Relaxed structures from a DFT study of amorphous Mo30Si45O25; melt-quenched

They can include metastable forms, forms that only their symmetry keeps from distorting, and reference structures, such as a clean host or a free molecule. Many lattices were held, and may come from another functional. Learned potentials proposed many of the starting structures, and made any amorphous part.

A cell of the glass (42 Mo, 35 O and 63 Si atoms), relaxed in PBEsol with its volume free:
140
Lattice="12.6498 0 0 0 12.6498 0 0 0 12.6498" pbc="T T T"
O 9.393 3.371 0.239
Mo 0.116 6.681 0.328
O 10.523 1.042 0.375
O 8.79 7.843 0.384
Si 7.831 3.809 0.549
O 6.39 6.994 0.584
Mo 4.358 7.21 0.64
Mo 4.395 4.299 0.659
Si 1.421 1.977 0.768
Si 2.241 5.707 0.879
Si 9.999 6.972 0.935
Si 10.536 2.525 1.154
Mo 4.282 1.638 1.307
O 11.295 7.931 1.281
Si 1.483 11.134 1.333
O 7.703 11.257 1.324
Mo 12.578 3.955 1.5
Si 3.943 11.845 1.65
Si 4.465 9.515 1.844
Mo 6.477 5.426 1.974
Si 6.422 2.417 2.071
Mo 1.977 8.661 2.071
O 9.714 6.129 2.286
O 9.528 1.999 2.441
Mo 2.457 3.506 2.445
O 6.131 9.525 2.434
Si 12.197 8.564 2.615
Mo 1.999 0.498 2.719
Si 10.74 4.869 2.775
Mo 3.645 6.087 2.822
Si 7.247 10.697 2.795
O 11.149 9.76 3.031
Si 12.535 1.896 3.086
Mo 1.005 6.055 3.061
Mo 8.175 3.473 3.347
O 6.849 6.892 3.426
O 10.012 12.12 3.376
O 8.514 9.988 3.52
Si 2.353 10.735 3.523
Mo 4.977 3.883 3.604
Si 10.243 1.075 3.694
Si 4.268 1.235 3.677
O 11.928 7.298 3.715
O 6.615 11.862 3.733
Mo 5.087 8.023 3.785
Si 10.007 10.565 3.856
Si 7.084 5.511 4.395
Si 2.438 7.904 4.395
Mo 0.116 4.051 4.529
Si 2.238 2.177 4.673
Si 2.649 4.525 4.709
Si 0.759 0.094 4.948
Si 10.269 4.051 4.891
Si 4.328 10.046 4.943
O 12.448 11.411 4.933
Si 6.921 2.505 5.145
Si 5.816 12.348 5.141
Si 4.432 6.113 5.319
Si 12.324 7.289 5.394
Mo 3.218 12.197 5.398
O 10.251 10.317 5.475
Si 11.884 1.942 5.618
O 12.597 8.92 5.564
Mo 9.212 1.909 5.79
Mo 4.633 2.166 5.941
Si 11.832 10.284 5.926
O 10.798 7.155 6.005
Si 6.254 8.649 5.968
Mo 1.787 6.239 6.194
Mo 8.301 4.678 6.31
Si 5.743 4.395 6.39
Mo 3.761 8.22 6.573
Mo 1.441 3.341 6.84
Si 2.676 10.358 6.904
Mo 7.234 0.658 6.95
Si 2.52 1.221 7.09
Si 10.077 6.226 7.156
Si 7.262 6.814 7.168
Mo 5.323 10.719 7.177
Mo 10.901 3.744 7.345
O 12.168 10.565 7.489
Si 0.072 5.367 7.57
Si 4.875 0.469 7.79
Si 3.826 3.625 7.775
Si 8.449 2.749 7.947
Mo 4.588 6.091 7.931
Si 7.548 10.886 8.032
O 12.044 0.302 8.221
Si 12.592 1.862 8.16
Si 2.171 7.376 8.422
O 9.983 7.355 8.416
Si 5.487 8.535 8.431
O 8.699 9.774 8.382
Si 0.408 11.652 8.37
Si 5.985 2.413 8.489
Mo 6.93 4.81 8.681
Mo 2.867 12.063 8.672
O 8.035 12.321 8.813
Mo 2.368 5.054 9.194
Si 9.426 8.607 9.274
Mo 3.302 9.392 9.282
Si 9.627 4.163 9.446
Mo 2.29 2.168 9.466
Mo 12.633 3.841 9.554
Si 5.106 11.237 9.635
Mo 6.721 6.958 9.786
O 0.06 10.935 9.98
O 10.665 9.299 10.062
Mo 4.639 3.876 10.202
Si 7.524 0.266 10.355
Mo 5.043 0.988 10.429
Mo 7.499 3.081 10.418
O 8.409 8.056 10.434
Si 0.429 6.05 10.543
Si 4.346 6.388 10.563
Si 1.778 10.999 10.565
O 10.769 4.033 10.719
O 8.932 1.205 10.79
O 11.69 1.364 10.781
Si 11.374 10.468 10.888
Mo 4.958 9.001 10.993
Si 0.666 1.6 11.118
O 10.466 11.746 11.168
O 7.894 11.614 11.33
Si 10.366 0.691 11.457
Mo 2.275 7.349 11.48
Mo 6.354 5.254 11.742
Si 3.364 2.447 11.755
Mo 1.532 4.076 11.82
Si 7.482 7.777 12.032
Si 4.917 11.746 12.016
Mo 2.533 0.091 12.132
Si 11.508 4.608 12.101
Si 5.91 2.563 12.229
O 6.904 9.346 12.165
O 10.605 6.079 12.328
O 12.04 9.945 12.257
Mo 3.086 9.909 12.351
Si 6.996 10.97 12.525
Si 0.766 9.042 12.559

A cell of the glass (42 Mo, 35 O and 63 Si atoms), relaxed in PBEsol with its volume free:
140
Lattice="12.6327 0 0 0 12.6327 0 0 0 12.6327" pbc="T T T"
O 1.648 2.672 0.086
O 6.184 7.378 0.053
Si 9.285 0.542 0.305
Mo 9.575 6.211 0.332
Si 12.32 10.196 0.311
Si 7.698 8.055 0.731
Mo 8.169 10.822 0.892
Mo 6.961 0.67 0.951
Mo 5.875 3.063 1.148
Mo 8.557 3.369 1.087
Si 11.868 7.171 1.081
Mo 4.218 0.397 1.16
Mo 6.733 5.586 1.224
Mo 11.251 12.223 1.46
Si 0.92 3.118 1.572
Mo 11.17 4.19 1.665
Si 0.946 0.291 1.811
Si 3.601 2.823 1.926
Si 9.76 8.225 1.988
Si 10.323 1.809 2.063
Si 0.716 5.519 2.079
O 4.947 6.214 2.153
Mo 11.918 9.283 2.534
Mo 5.591 11.255 2.464
Si 8.808 5.378 2.561
O 2.646 7.472 2.568
Si 1.602 8.717 2.649
Si 3.122 11.472 2.845
Si 9.776 10.795 2.906
Si 7.976 1.828 3.044
Mo 7.544 9.229 3.033
Si 3.522 6.138 3.088
O 2.508 9.988 3.069
Si 7.728 12.177 3.097
O 5.5 9.306 3.175
Mo 5.462 1.406 3.282
Mo 2.621 1.16 3.417
Mo 12.406 1.868 3.398
Mo 10.948 6.351 3.379
Mo 2.134 4.085 3.604
Mo 6.433 6.317 3.584
Mo 7.027 3.971 3.705
Si 12.152 11.871 3.846
Mo 9.718 3.44 3.992
Si 4.558 3.724 4.031
Si 12.254 4.328 4.116
Si 8.681 7.105 4.211
Mo 9.832 0.558 4.295
O 4.526 6.74 4.41
Si 12.437 8.015 4.543
Mo 10.089 9.002 4.564
Si 4.215 12.317 4.762
Mo 5.899 10.087 5.009
Mo 8.358 10.834 5.133
Mo 6.57 0.057 5.414
Si 1.22 1.66 5.413
Si 6.09 2.623 5.604
Mo 3.691 2.136 5.67
Si 11.18 2.269 5.695
Si 8.021 5.132 5.723
O 2.957 8.211 5.751
Si 10.693 11.339 5.784
Mo 0.221 6.071 5.932
Si 4.298 7.355 5.916
Mo 10.485 4.795 6.021
Mo 7.578 8.418 6
O 1.071 9.759 6.105
Si 1.741 3.977 6.181
Si 10.548 7.283 6.246
O 5.495 8.393 6.225
Si 0.277 11.15 6.329
O 1.085 0.125 6.441
Mo 8.458 2.617 6.381
Si 1.506 8.176 6.514
O 4.26 6.162 6.989
O 3.149 3.737 7.201
O 7.331 5.719 7.227
Mo 9.615 9.492 7.235
Mo 8.935 12.494 7.265
Si 6.943 10.871 7.356
Si 6.698 1.16 7.591
Si 12.247 4.021 7.783
Si 10.669 1.513 7.856
Si 4.07 4.897 7.968
Si 1.383 0.015 8.143
O 1.961 8.199 8.111
O 0.475 11.229 8.094
Si 7.146 4.253 8.185
O 0.202 5.647 8.227
O 2.97 12.247 8.227
Si 9.724 4.074 8.282
O 5.482 4.214 8.34
Si 11.589 6.806 8.28
Mo 10.969 11.388 8.34
Mo 9.165 6.616 8.36
Si 7.714 8.697 8.773
Mo 8.357 2.095 9.236
O 3.273 5.414 9.277
O 12.236 7.998 9.304
O 4.248 10.104 9.269
Si 8.816 10.864 9.338
Si 1.217 8.285 9.527
Si 3.904 11.762 9.496
Si 5.735 0.601 9.666
Si 0.541 1.494 9.742
Mo 11.129 2.838 9.918
Mo 6.415 10.689 9.87
Si 10.072 0.508 9.993
O 2 2.246 10.049
Mo 10.259 8.889 10.063
O 1.373 9.758 10.136
O 4.976 7.586 10.303
Mo 8.293 4.47 10.516
Si 10.576 5.559 10.454
O 1.83 7.229 10.606
Si 2.696 5.877 10.712
Si 4.748 9.187 10.652
Si 8.6 7.131 10.788
O 2.929 11.754 10.836
O 0.494 0.3 10.962
O 6.077 5.249 11.028
Mo 7.768 12.579 11.035
O 1.564 4.713 11.15
Si 6.307 6.922 11.055
O 3.874 3.426 11.176
Si 2.255 3.201 11.305
Si 8.136 9.619 11.362
Si 2.266 10.349 11.351
O 11.568 9.668 11.51
Mo 10.188 11.199 11.515
Si 7.418 2.42 11.687
O 3.479 9.293 11.69
Si 11.731 0.717 11.799
Si 5.169 1.422 11.792
Si 10.22 3.617 12.009
O 3.759 5.816 11.955
Si 4.845 4.517 12.052
Mo 12.278 5.054 12.325
Si 5.785 11.362 12.427
O 1.303 10.471 12.624

A cell of the glass (42 Mo, 35 O and 63 Si atoms), relaxed in PBEsol with its volume free:
140
Lattice="12.5119 0 0 0 12.5119 0 0 0 12.5119" pbc="T T T"
Mo 0.405 3.29 0.06
Si 7.77 2.881 0.244
Mo 6.544 5.188 0.296
Si 10.499 9.751 0.288
Si 5.261 0.927 0.426
Si 6.728 8.788 0.41
Si 2.071 9.164 0.433
Mo 2.495 11.584 0.489
Mo 3.029 2.082 0.911
Mo 5.436 10.843 0.983
Mo 10.012 2.321 1.385
Si 0.199 10.76 1.39
Mo 7.413 0.547 1.541
Mo 12.401 0.672 1.495
Si 4.118 4.581 1.671
Mo 8.882 8.521 1.68
Mo 10.09 11.727 1.737
Si 0.328 6.983 1.811
Si 11.528 4.243 1.935
Mo 1.605 4.949 1.945
Si 10.059 6.307 1.943
Si 2.811 7.425 1.943
Mo 8.006 4.451 2.127
Si 6.971 6.874 2.18
Mo 5.898 2.84 2.316
Si 5.122 8.451 2.307
Si 1.081 2.533 2.431
Mo 11.527 8.846 2.367
Si 3.447 10.406 2.419
Si 7.548 10.653 2.388
Mo 4.334 0.323 2.632
Si 1.807 12.355 2.766
Si 8.31 1.985 3.266
Si 10.781 1.214 3.499
Mo 3.173 3.089 3.653
Si 6.374 0.118 3.827
Si 9.89 10.099 3.785
Si 9.904 3.857 3.872
Mo 11.658 5.797 3.917
Si 0.864 9.082 3.937
Mo 12.036 11.41 3.883
Mo 5.449 10.27 4.016
Mo 8.532 6.101 4.082
Si 10.167 7.857 4.166
Mo 3.248 8.592 4.162
Si 0.895 3.983 4.334
Mo 7.685 8.989 4.321
Si 7.17 3.902 4.444
Mo 8.731 12.121 4.363
Mo 0.665 1.333 4.597
Mo 2.512 10.979 4.643
Si 3.246 0.832 4.728
Mo 5.496 2.162 4.862
Si 3.681 5.115 4.92
O 5.124 5.905 5.035
O 2.724 6.518 4.958
Si 1.058 6.84 5.134
O 7.249 7.296 5.291
Mo 11.406 2.814 5.639
Mo 8.955 2.109 5.712
Si 10.946 0.232 5.797
Si 6.935 0.619 6.074
Si 3.341 2.775 6.145
Si 6.002 6.704 6.148
Si 6.961 10.631 6.132
Si 12.303 10.604 6.096
O 9.149 5.741 6.236
Si 10.868 5.826 6.309
Mo 4.614 11.954 6.315
O 3.49 4.524 6.575
Si 3.8 8.696 6.64
O 11.277 9.47 6.669
O 0.896 6.58 6.77
Si 1.998 12.365 6.751
O 5.218 7.852 6.95
O 8.214 3.467 7.116
O 1.04 10.959 7.123
Si 8.841 12.106 7.062
O 11.202 4.414 7.212
O 6.668 5.675 7.221
Si 5.131 1.625 7.335
Si 0.478 1.68 7.332
Si 8.156 5.074 7.368
O 10.968 6.975 7.48
O 4 10.15 7.459
O 2.83 7.939 7.756
Si 10.714 8.506 7.855
Si 1.771 6.795 8.131
Mo 10.646 0.862 8.194
Si 3.264 4.114 8.25
O 9.12 8.691 8.169
Mo 7.855 1.803 8.262
Mo 2.785 1.724 8.401
Si 10.955 3.259 8.432
Mo 6.593 12.1 8.455
O 2.326 5.359 8.652
O 4.835 4.468 8.797
O 8.73 5.321 8.862
Si 4.602 10.653 8.948
O 11.495 8.97 9.175
O 0.883 7.211 9.419
O 6.875 8.352 9.369
O 10.847 11.605 9.417
Mo 5.319 2.484 9.608
O 3.235 11.464 9.6
Si 8.438 8.65 9.651
Mo 0.232 2.122 9.826
O 0.805 10.721 9.837
Mo 8.778 12.009 9.825
O 7.576 3.092 9.86
O 4.734 6.685 9.885
O 4.521 9.283 9.915
Si 11.741 10.358 9.961
Si 5.524 8.044 10.227
Si 5.174 5.156 10.32
Mo 9.586 2.236 10.361
Si 8.361 4.735 10.375
O 8.771 10.043 10.445
Si 11.435 4.037 10.617
O 6.844 5.447 10.591
Si 2.667 2.685 10.747
O 9.043 7.517 10.652
Mo 4.228 0.556 10.774
Si 2.066 11.128 10.751
Si 6.19 11.477 10.906
Mo 7.009 1.351 11.029
Si 1.157 6.963 11.006
O 2.529 6.1 11.307
O 11.433 9.928 11.481
O 1.437 8.481 11.578
Si 1.336 0.913 11.768
Si 11.445 1.283 11.773
O 5.988 7.789 11.794
Mo 4.83 3.376 12.028
Si 9.162 0.502 12.211
Si 2.601 4.667 12.163
Si 9.069 6.959 12.22
Si 12.136 5.768 12.282
Mo 9.847 4.674 12.372
Mo 8.133 10.77 12.359
